Relaxed crystal structures

GeTeSe (P21/m), relaxed in r2SCAN+rVV10:
{"group": "P2_1/m", "cell": {"a": 6.13, "b": 3.899, "c": 6.977, "beta": 104.08}, "sites": [["Ge", "2e", 0.0155, 0.25, 0.2091], ["Te", "2e", 0.677, 0.25, 0.525], ["Se", "2e", 0.2391, 0.25, 0.9486]]}

LiBiGe3Te5 (R3m), relaxed in r2SCAN+rVV10:
{"group": "R3m", "cell": {"a": 4.251, "c": 53.532}, "sites": [["Li", "3a", 0, 0, 0], ["Bi", "3a", 0, 0, 0.3993], ["Ge", "3a", 0, 0, 0.2046], ["Ge", "3a", 0, 0, 0.6031], ["Ge", "3a", 0, 0, 0.8055], ["Te", "3a", 0, 0, 0.1013], ["Te", "3a", 0, 0, 0.2973], ["Te", "3a", 0, 0, 0.4997], ["Te", "3a", 0, 0, 0.6958], ["Te", "3a", 0, 0, 0.8985]]}

Ge2Te3 (C2/c), relaxed in r2SCAN+rVV10:
{"group": "C2/c", "cell": {"a": 7.77, "b": 12.116, "c": 14.082, "beta": 85.56}, "sites": [["Ge", "8f", -0.003, 0.0067, 0.3361], ["Ge", "8f", 0.1456, 0.3267, 0.2768], ["Te", "8f", 0.3306, 0.0009, 0.1144], ["Te", "8f", 0.3549, 0.3227, 0.1211], ["Te", "8f", 0.3169, 0.6646, 0.1027]]}
